Relaxed structures: P63/mmc Ti(10-11) on Cmcm CaPtO3(110)

5 cells of Ti(10-11) on 2 of CaPtO3(110), with [4-51-3] along [1-1-2]; the film is strained by +0.4% and −2.2% in the plane and +1.3% along its normal. The learned potential PET-MAD placed the film on the substrate, for up to three pairs of terminations. DFT then relaxed up to 6 Å on each side of the interface, with the rest of the substrate held and the rest of the film rigid, and the same atoms of each slab alone.

The interface (Ca32O96Pt32Ti60), relaxed in r2SCAN+rVV10:
220
Lattice="5.169 7.3569 0 -5.169 7.3569 0 0 0 50.4" pbc="T T F"
O -4.436 8.285 6.864
O 0.733 8.285 6.864
O -2.022 4.321 7.421
O -2.022 11.678 7.421
Ca -0.847 2.398 7.533
Ca -0.847 9.755 7.533
O 0.853 5.71 8.119
O 0.853 13.067 8.119
Pt 1.645 3.95 8.549
Pt -3.744 7.621 8.484
Pt 1.425 7.621 8.484
Pt 1.645 11.307 8.549
O -2.792 9.367 8.657
O 2.377 9.367 8.657
Ca -1.163 5.598 9.139
Ca -1.163 12.954 9.139
O -0.158 3.416 9.612
O -0.158 10.773 9.612
O -0.151 0.347 9.69
O -0.151 7.704 9.69
O -2.906 7.033 10.383
O 2.263 7.033 10.383
O 2.223 3.99 10.453
O 2.223 11.347 10.453
Ca -1.777 9.189 10.721
Ca 3.392 9.189 10.721
O -0.196 5.515 11.249
O -0.196 12.872 11.249
Pt 0.546 3.674 11.521
Pt -4.586 7.351 11.531
Pt 0.584 7.351 11.531
Pt 0.545 11.031 11.521
O -3.828 9.194 11.758
O 1.341 9.194 11.758
Ca -2.249 5.553 12.231
Ca 2.92 5.553 12.231
O -1.127 3.331 12.624
O -1.127 7.704 12.624
O 4.042 7.704 12.624
O -1.127 10.688 12.624
O 1.294 4.026 13.397
O -3.875 7.009 13.397
O 1.294 7.009 13.397
O 1.294 11.383 13.397
Ca -2.729 9.196 13.762
Ca 2.44 9.196 13.762
O -1.173 5.518 14.258
O -1.173 12.875 14.258
Pt -0.394 3.679 14.507
Pt -0.394 7.357 14.507
Pt 4.775 7.357 14.507
Pt -0.394 11.035 14.507
O 0.385 1.839 14.756
O 0.385 9.196 14.756
Ca -3.229 5.518 15.252
Ca 1.94 5.518 15.252
O -2.082 3.331 15.617
O -2.082 7.704 15.617
O 3.087 7.704 15.617
O -2.082 10.688 15.617
O 0.339 4.026 16.39
O -4.83 7.009 16.39
O 0.339 7.009 16.39
O 0.339 11.383 16.39
Ca -3.684 9.196 16.756
Ca 1.485 9.196 16.756
O -2.128 5.518 17.252
O 3.041 5.518 17.252
Pt -1.349 3.679 17.5
Pt -1.349 7.357 17.5
Pt 3.82 7.357 17.5
Pt -1.349 11.035 17.5
O -0.57 1.839 17.749
O -0.57 9.196 17.749
Ca 0.986 5.518 18.245
Ca 0.985 12.875 18.245
O 2.132 3.331 18.611
O -3.037 7.704 18.611
O 2.132 7.704 18.611
O 2.132 10.688 18.611
O -0.616 4.026 19.383
O -0.616 7.009 19.383
O 4.553 7.009 19.383
O -0.616 11.383 19.383
Ca 0.53 1.839 19.749
Ca 0.53 9.196 19.749
O -3.083 5.518 20.245
O 2.086 5.518 20.245
Pt -2.304 3.679 20.494
Pt -2.304 7.357 20.494
Pt 2.865 7.357 20.494
Pt -2.304 11.035 20.494
O -1.525 9.196 20.742
O 3.644 9.196 20.742
Ca 0.031 5.518 21.239
Ca 0.03 12.875 21.239
O 1.177 3.331 21.604
O -3.992 7.704 21.604
O 1.177 7.704 21.604
O 1.177 10.688 21.604
O -1.571 4.026 22.377
O -1.571 7.009 22.377
O 3.598 7.009 22.377
O -1.571 11.383 22.377
Ca -0.425 1.839 22.742
Ca -0.425 9.196 22.742
O 1.131 5.518 23.239
O 1.131 12.875 23.239
Pt 1.91 3.679 23.487
Pt -3.259 7.357 23.487
Pt 1.91 7.357 23.487
Pt 1.91 11.035 23.487
O -2.48 9.196 23.736
O 2.689 9.196 23.736
Ca -0.924 5.518 24.232
Ca -0.925 12.875 24.232
O 0.222 0.347 24.598
O 0.222 3.331 24.598
O 0.222 7.704 24.598
O 0.222 10.688 24.598
O 2.636 4.021 25.347
O -2.525 4.03 25.374
O -2.488 7.012 25.351
O 2.628 7.014 25.352
Ca -1.364 9.17 25.699
Ca 3.782 9.167 25.773
O 0.213 12.881 26.213
O 0.201 5.501 26.264
Pt 0.963 3.644 26.466
Pt 0.982 7.336 26.52
Pt -4.178 7.365 26.46
Pt 0.94 11.049 26.49
O -3.414 9.188 26.716
O 1.712 9.203 26.803
Ca 3.32 5.502 27.058
Ca -1.857 5.439 27.202
O 4.454 7.63 27.526
O -0.751 10.678 27.517
O -0.698 3.27 27.639
O -0.638 7.595 27.76
O 1.819 3.921 28.241
O -3.243 7.093 28.171
O 1.887 6.961 28.292
O 1.564 11.51 28.439
Ca -2.215 9.166 28.666
Ca 2.583 9.328 28.818
Pt -0.144 6.737 29.498
Pt 0.23 3.048 29.602
Pt 4.656 7.208 29.582
Pt -0.115 11.329 29.583
Ca 2.327 5.295 29.779
Ca -3.122 6.105 29.985
O -1.696 10.548 30.664
O -2.242 4.322 30.862
O 0.684 5.847 31.261
O 0.842 8.866 31.291
Ti -0.205 1.343 31.421
Ti -0.473 4.298 31.449
O -3.486 8.421 31.487
Ti -0.48 13.196 31.825
Ti -0.241 7.398 31.993
Ti -0.234 10.309 32.002
Ti -2.945 10.216 32.109
O -1.49 2.612 32.37
O -3.875 5.937 32.398
O 3.445 7.287 32.414
Ti 2.171 11.578 32.533
Ti 2.108 8.738 32.659
Ti 1.97 5.931 32.889
Ti -2.795 7.438 32.954
Ti -1.098 2.876 34.258
Ti -1.319 9.047 34.312
Ti -1.373 11.656 34.289
Ti -1.189 5.684 34.398
Ti 3.943 7.321 34.412
Ti 0.956 13.073 34.606
Ti 1.142 4.163 34.733
Ti 0.932 7.378 34.767
Ti 1.062 10.244 34.791
Ti -3.998 8.848 34.896
Ti -2.458 7.221 36.449
Ti 2.685 5.857 36.504
Ti -2.488 4.36 36.572
Ti 2.708 8.76 36.578
Ti -2.45 10.272 36.709
Ti -0.101 2.875 36.977
Ti -0.101 5.818 36.977
Ti 5.068 7.289 36.977
Ti -0.101 8.761 36.977
Ti -0.101 11.704 36.977
Ti 1.491 4.347 38.856
Ti -3.678 5.818 38.856
Ti 1.491 7.29 38.856
Ti -3.678 8.761 38.856
Ti 1.491 10.232 38.856
Ti -1.29 4.351 39.223
Ti 3.879 5.823 39.223
Ti -1.29 7.294 39.223
Ti 3.879 8.765 39.223
Ti -1.29 10.237 39.223
Ti 0.339 2.875 41.076
Ti 0.339 5.818 41.076
Ti -4.83 7.29 41.076
Ti 0.339 8.761 41.076
Ti 0.339 11.704 41.076
Ti 2.701 4.359 41.518
Ti -2.468 5.83 41.518
Ti 2.701 7.302 41.518
Ti -2.468 8.773 41.518
Ti 2.701 10.245 41.518
Ti -0.749 1.411 43.177
Ti -0.749 4.354 43.177
Ti -0.749 7.296 43.177
Ti -0.749 10.239 43.177
Ti -0.749 13.182 43.177
Ti 1.628 2.894 43.576
Ti 1.628 5.836 43.576
Ti -3.541 7.308 43.576
Ti 1.628 8.779 43.576
Ti 1.628 11.722 43.576

The strained slab of P63/mmc Ti(10-11) alone (Ti60), relaxed in r2SCAN+rVV10:
60
Lattice="5.169 7.3569 0 -5.169 7.3569 0 0 0 25.6" pbc="T T F"
Ti -0.255 1.312 7.081
Ti -0.255 4.255 7.081
Ti -0.255 7.197 7.08
Ti -0.255 10.14 7.081
Ti -0.255 13.082 7.08
Ti 2.069 5.711 7.475
Ti -3.1 7.182 7.475
Ti 2.069 8.653 7.475
Ti -3.099 10.125 7.475
Ti 2.069 11.596 7.475
Ti -1.382 2.774 9.229
Ti -1.383 5.717 9.229
Ti 3.787 7.188 9.229
Ti -1.382 8.659 9.229
Ti -1.382 11.602 9.229
Ti 0.972 4.238 9.629
Ti 0.972 7.18 9.628
Ti -4.197 8.652 9.629
Ti 0.972 10.123 9.629
Ti 0.972 13.066 9.629
Ti -2.603 4.237 11.502
Ti 2.566 5.709 11.502
Ti -2.603 7.18 11.503
Ti 2.566 8.651 11.502
Ti -2.603 10.123 11.502
Ti -0.221 2.757 11.86
Ti -0.222 5.7 11.86
Ti 4.947 7.171 11.86
Ti -0.221 8.643 11.86
Ti -0.222 11.586 11.86
Ti 1.371 4.229 13.739
Ti -3.798 5.7 13.739
Ti 1.371 7.171 13.739
Ti -3.798 8.643 13.739
Ti 1.371 10.114 13.739
Ti -1.41 4.233 14.106
Ti 3.759 5.705 14.106
Ti -1.41 7.176 14.106
Ti 3.759 8.648 14.106
Ti -1.41 10.119 14.106
Ti 0.219 2.757 15.959
Ti 0.219 5.7 15.959
Ti -4.95 7.171 15.959
Ti 0.219 8.643 15.959
Ti 0.219 11.586 15.959
Ti 2.58 4.241 16.401
Ti -2.589 5.713 16.401
Ti 2.58 7.184 16.401
Ti -2.589 8.655 16.401
Ti 2.58 10.127 16.401
Ti -0.869 1.293 18.06
Ti -0.869 4.236 18.06
Ti -0.869 7.178 18.06
Ti -0.869 10.121 18.06
Ti -0.869 13.064 18.06
Ti 1.508 2.776 18.459
Ti 1.508 5.718 18.459
Ti -3.661 7.19 18.459
Ti 1.508 8.661 18.459
Ti 1.508 11.604 18.459

The interface (Ca32O96Pt32Ti60), relaxed in r2SCAN+rVV10:
220
Lattice="5.169 7.3569 0 -5.169 7.3569 0 0 0 50.4" pbc="T T F"
O -1.875 3.848 7.097
O -1.873 7.208 7.096
O 3.296 7.208 7.096
O -1.875 11.204 7.097
Ca -0.739 1.849 7.519
Ca -0.739 9.206 7.519
O 1.185 5.524 7.813
O 1.185 12.88 7.813
Pt 1.821 3.723 8.274
Pt -3.346 7.325 8.272
Pt 1.823 7.325 8.272
Pt 1.821 11.08 8.274
Ca -0.924 5.526 8.542
Ca -0.924 12.883 8.542
O -2.688 9.203 8.57
O 2.482 9.203 8.57
O -0.054 0.323 9.315
O -0.052 3.361 9.314
O -0.054 7.68 9.315
O -0.052 10.718 9.314
O 2.249 3.977 10.196
O -2.923 7.058 10.194
O 2.246 7.058 10.194
O 2.249 11.333 10.196
Ca -1.698 9.197 10.557
Ca 3.471 9.197 10.557
O -0.187 5.518 10.868
O -0.187 12.874 10.868
Pt 0.562 3.679 11.23
Pt -4.607 7.355 11.23
Pt 0.561 7.355 11.23
Pt 0.562 11.036 11.23
O -3.837 9.195 11.506
O 1.332 9.195 11.506
Ca -2.202 5.518 11.927
Ca 2.967 5.518 11.927
O -1.127 3.331 12.346
O -1.127 7.704 12.346
O 4.042 7.704 12.346
O -1.127 10.688 12.346
O 1.294 4.026 13.118
O -3.875 7.009 13.118
O 1.294 7.009 13.118
O 1.294 11.383 13.118
Ca -2.729 9.196 13.484
Ca 2.44 9.196 13.484
O -1.173 5.518 13.98
O -1.173 12.875 13.98
Pt -0.394 3.679 14.229
Pt -0.394 7.357 14.229
Pt 4.775 7.357 14.229
Pt -0.394 11.035 14.229
O 0.385 1.839 14.477
O 0.385 9.196 14.477
Ca -3.229 5.518 14.974
Ca 1.94 5.518 14.974
O -2.082 3.331 15.339
O -2.082 7.704 15.339
O 3.087 7.704 15.339
O -2.082 10.688 15.339
O 0.339 4.026 16.112
O -4.83 7.009 16.112
O 0.339 7.009 16.112
O 0.339 11.383 16.112
Ca -3.684 9.196 16.477
Ca 1.485 9.196 16.477
O -2.128 5.518 16.974
O 3.041 5.518 16.974
Pt -1.349 3.679 17.222
Pt -1.349 7.357 17.222
Pt 3.82 7.357 17.222
Pt -1.349 11.035 17.222
O -0.57 1.839 17.471
O -0.57 9.196 17.471
Ca 0.986 5.518 17.967
Ca 0.985 12.875 17.967
O 2.132 3.331 18.333
O -3.037 7.704 18.333
O 2.132 7.704 18.333
O 2.132 10.688 18.333
O -0.616 4.026 19.105
O -0.616 7.009 19.105
O 4.553 7.009 19.105
O -0.616 11.383 19.105
Ca 0.53 1.839 19.471
Ca 0.53 9.196 19.471
O -3.083 5.518 19.967
O 2.086 5.518 19.967
Pt -2.304 3.679 20.216
Pt -2.304 7.357 20.216
Pt 2.865 7.357 20.216
Pt -2.304 11.035 20.216
O -1.525 9.196 20.464
O 3.644 9.196 20.464
Ca 0.031 5.518 20.96
Ca 0.03 12.875 20.96
O 1.177 3.331 21.326
O -3.992 7.704 21.326
O 1.177 7.704 21.326
O 1.177 10.688 21.326
O -1.571 4.026 22.099
O -1.571 7.009 22.099
O 3.598 7.009 22.099
O -1.571 11.383 22.099
Ca -0.425 1.839 22.464
Ca -0.425 9.196 22.464
O 1.131 5.518 22.96
O 1.131 12.875 22.96
Pt 1.91 3.679 23.209
Pt -3.259 7.357 23.209
Pt 1.91 7.357 23.209
Pt 1.91 11.035 23.209
O -2.48 9.196 23.458
O 2.689 9.196 23.458
Ca -0.924 5.518 23.954
Ca -0.925 12.875 23.954
O 0.222 0.347 24.32
O 0.222 3.331 24.32
O 0.222 7.704 24.32
O 0.222 10.688 24.32
O -2.53 4.024 25.073
O 2.615 4.018 25.096
O -2.532 6.999 25.06
O 2.665 7.002 25.076
Ca -1.409 9.216 25.422
Ca 3.814 9.202 25.437
O 0.207 5.514 25.947
O 0.197 12.853 25.955
Pt 0.919 3.656 26.25
Pt -4.209 7.337 26.219
Pt 0.958 7.365 26.162
Pt 0.933 11.005 26.224
O -3.476 9.175 26.478
O 1.727 9.187 26.459
Ca -1.862 5.524 26.714
Ca 3.378 5.474 26.922
O -0.766 7.711 27.134
O -0.778 10.658 27.2
O -0.819 3.379 27.31
O 4.464 7.694 27.312
O -3.303 6.917 28.005
O 1.642 7.058 28.038
O 1.753 3.913 28.092
O 1.627 11.293 28.189
Ca -2.245 9.181 28.323
Ca 2.974 9.167 28.318
Pt 0.028 7.507 29.202
O -0.926 12.946 29.293
Ca -2.435 5.394 29.474
Ca 1.934 5.506 29.524
Pt -4.882 7.144 29.643
Pt 0.111 11.205 29.551
Pt 0.534 3.155 30.021
O -3.786 8.698 30.341
O -0.327 4.955 30.437
O 1.086 9.606 30.395
O -1.219 8.156 30.773
O -1.475 11.12 30.913
O -2.495 3.916 31.328
Ti -0.762 12.962 31.433
Ti -0.268 6.599 31.5
Ti -0.185 1.272 31.683
Ti -0.482 9.675 31.828
Ti 2.2 9.449 31.878
O 3.296 7.74 32.036
Ti -2.827 7.856 31.969
Ti -0.741 3.935 32.084
Ti 2.162 3.644 32.179
Ti -3.396 5.033 32.529
Ti 2.064 6.445 32.759
Ti 0.56 8.077 34.144
Ti 0.631 2.127 34.172
Ti -1.736 6.428 34.222
Ti -4.549 6.706 34.166
Ti 3.414 8.12 34.24
Ti 0.597 10.746 34.178
Ti 0.63 4.888 34.299
Ti -1.831 9.365 34.331
Ti -1.685 12.244 34.35
Ti -1.823 3.477 34.644
Ti 1.893 6.465 36.231
Ti -3.353 5.075 36.277
Ti 1.878 3.521 36.427
Ti -3.29 7.915 36.384
Ti 1.843 9.376 36.456
Ti -0.546 2.027 36.735
Ti -0.546 4.97 36.735
Ti -0.546 7.912 36.735
Ti -0.546 10.855 36.735
Ti -0.546 13.798 36.735
Ti -2.138 3.498 38.614
Ti 3.031 4.97 38.614
Ti -2.138 6.441 38.614
Ti 3.031 7.912 38.614
Ti -2.138 9.384 38.614
Ti 0.643 3.503 38.98
Ti 0.643 6.446 38.98
Ti -4.526 7.917 38.98
Ti 0.643 9.388 38.98
Ti 0.643 12.331 38.98
Ti -0.986 2.027 40.834
Ti -0.986 4.97 40.834
Ti 4.183 6.441 40.834
Ti -0.986 7.912 40.834
Ti -0.986 10.855 40.834
Ti 1.821 4.982 41.275
Ti -3.347 6.454 41.275
Ti 1.822 7.925 41.275
Ti -3.347 9.396 41.275
Ti 1.821 10.868 41.275
Ti 0.102 0.562 42.935
Ti 0.102 3.505 42.935
Ti 0.102 6.448 42.935
Ti 0.102 9.39 42.935
Ti 0.102 12.333 42.935
Ti -2.275 4.988 43.333
Ti 2.894 6.459 43.333
Ti -2.275 7.931 43.333
Ti 2.894 9.402 43.333
Ti -2.275 10.873 43.333
